Relaxed structures: Fm-3m Cs2PbCl6(100) on Pbcn BiVO4(010)

1 cell of Cs2PbCl6(100) on 2 of BiVO4(010), with [011] along [10-1]; the film is strained by +1.3% and −3.4% in the plane and +1.3% along its normal. The learned potential PET-MAD placed the film on the substrate, for up to three pairs of terminations. DFT then relaxed up to 6 Å on each side of the interface, with the rest of the substrate held and the rest of the film rigid, and the same atoms of each slab alone.

The interface (16 Bi, 24 Cl, 8 Cs, 64 O, 4 Pb and 16 V atoms), relaxed in r2SCAN+rVV10:
132
Lattice="5.0138 5.2567 0 -5.0138 5.2567 0 0 0 60.48" pbc="T T F"
O 1.741 2.43 7.285
O -1.748 5.453 7.278
O 3.266 5.453 7.278
O 1.741 7.686 7.285
V -2.508 6.568 8.234
V 2.506 6.568 8.234
Bi 0.001 3.939 8.253
Bi 0.001 9.196 8.253
O -1.226 2.207 9.147
O -1.226 7.463 9.147
O -3.784 5.672 9.152
O 1.23 5.672 9.152
O 1.199 3.08 9.998
O -1.198 4.799 9.995
O 3.816 4.799 9.995
O 1.199 8.337 9.998
V -2.508 3.944 10.835
V 2.506 3.944 10.835
Bi 0 1.316 10.945
Bi 0 6.572 10.945
O -1.792 2.84 11.868
O -3.222 5.048 11.87
O 1.792 5.048 11.87
O -1.792 8.096 11.868
O 0.737 2.415 13.225
O -0.737 5.47 13.225
O 4.276 5.47 13.225
O 0.737 7.671 13.225
Bi -2.507 3.942 14.12
Bi 2.507 3.942 14.12
V 0 1.314 14.272
V 0 6.571 14.272
O -1.279 2.19 15.128
O -3.735 5.695 15.128
O 1.279 5.695 15.128
O -1.279 7.447 15.128
O 1.279 3.066 15.937
O -1.279 4.819 15.937
O 3.735 4.819 15.937
O 1.279 8.323 15.937
V 0 3.942 16.793
V 0 9.199 16.793
Bi -2.507 6.571 16.945
Bi 2.507 6.571 16.945
O -0.737 2.842 17.84
O -4.276 5.043 17.84
O 0.737 5.043 17.84
O -0.737 8.099 17.84
O 1.77 2.415 19.187
O -1.77 5.47 19.187
O 3.244 5.47 19.187
O 1.769 7.671 19.187
Bi 0 3.942 20.082
Bi 0 9.199 20.082
V -2.507 6.571 20.235
V 2.507 6.571 20.235
O -1.228 2.19 21.09
O -3.786 5.695 21.09
O 1.228 5.695 21.09
O -1.228 7.447 21.09
O 1.228 3.066 21.9
O -1.228 4.819 21.9
O 3.786 4.819 21.9
O 1.228 8.323 21.9
V -2.507 3.942 22.755
V 2.507 3.942 22.755
Bi 0 1.314 22.908
Bi 0 6.571 22.908
O -1.77 2.842 23.803
O -3.244 5.043 23.803
O 1.769 5.043 23.803
O -1.77 8.099 23.803
O 0.721 2.423 25.159
O -0.714 5.464 25.16
O 4.303 5.474 25.169
O 0.712 7.67 25.165
Bi -2.509 3.92 26.08
Bi 2.506 3.961 26.076
V 0 1.328 26.202
V 0.001 6.561 26.201
O -1.311 2.174 27.034
O 1.314 5.711 27.03
O -1.309 7.432 27.046
O -3.711 5.707 27.05
O 1.285 3.046 27.856
O -1.289 4.839 27.857
O 3.721 4.837 27.901
O 1.281 8.297 27.883
Bi -2.509 6.569 28.742
V 0 3.944 28.761
Bi 2.501 6.56 28.848
V 0 9.194 28.771
O -0.749 2.823 29.712
O 0.753 5.075 29.706
O -4.251 5.034 29.753
O -0.746 8.081 29.75
Cl 2.589 6.476 32.083
Cs 0.083 9.112 32.502
Cl 2.535 3.948 34.749
Pb 2.59 6.482 34.724
Cl 0.102 1.195 34.757
Cl -2.37 3.759 34.754
Cl 0.065 6.508 34.752
Cl 2.59 6.481 37.282
Cs 0.082 3.851 37.369
Cl -2.423 6.481 37.45
Cs 0.083 9.11 37.393
Cl 0.068 1.254 40.005
Cl 2.615 3.775 40.004
Cl -2.45 3.931 40.006
Pb -2.423 6.482 40.004
Cl 0.099 6.451 40.005
Cs 0.085 3.855 42.631
Cl -2.424 6.482 42.558
Cs 0.085 9.11 42.633
Cl 2.59 6.481 42.707
Cl 0.099 1.195 45.262
Cl -2.399 3.775 45.26
Cl 2.564 3.931 45.263
Cl 0.068 6.51 45.262
Pb 2.59 6.482 45.261
Cl 2.592 6.48 47.811
Cs 0.085 3.849 47.887
Cs 0.084 9.112 47.928
Cl -2.422 6.48 48.035
Cl 0.065 1.272 50.566
Cl 2.627 3.757 50.566
Cl -2.457 3.943 50.566
Cl 0.107 6.424 50.566
Pb -2.422 6.478 50.582
Cs 0.088 3.849 52.862
Cl -2.42 6.476 53.15

The strained slab of Fm-3m Cs2PbCl6(100) alone (24 Cl, 8 Cs and 4 Pb atoms), relaxed in r2SCAN+rVV10:
36
Lattice="5.0138 5.2567 0 -5.0138 5.2567 0 0 0 34.56" pbc="T T F"
Cl 2.561 6.443 6.764
Cs 0.03 9.052 7.078
Cl 0.112 1.167 9.337
Cl -2.397 3.755 9.349
Pb 2.592 6.47 9.334
Cl 2.554 3.926 9.397
Cl 0.056 6.511 9.395
Cl 2.609 6.486 11.892
Cs 0.083 3.851 11.991
Cs 0.091 9.11 12.029
Cl -2.422 6.48 12.098
Cl 2.619 3.775 14.65
Pb -2.419 6.482 14.65
Cl 0.073 1.254 14.652
Cl -2.446 3.932 14.652
Cl 0.104 6.452 14.652
Cl -2.42 6.483 17.204
Cs 0.089 3.856 17.277
Cs 0.09 9.11 17.279
Cl 2.595 6.482 17.354
Cl 0.104 1.195 19.908
Cl -2.395 3.775 19.907
Cl 2.568 3.932 19.909
Cl 0.073 6.511 19.909
Pb 2.595 6.482 19.907
Cs 0.09 3.849 22.533
Cl 2.596 6.48 22.457
Cs 0.088 9.112 22.574
Cl -2.418 6.481 22.681
Cl 0.069 1.273 25.212
Cl 2.632 3.757 25.212
Cl -2.453 3.943 25.213
Cl 0.111 6.424 25.212
Pb -2.418 6.478 25.228
Cs 0.092 3.85 27.508
Cl -2.416 6.476 27.797
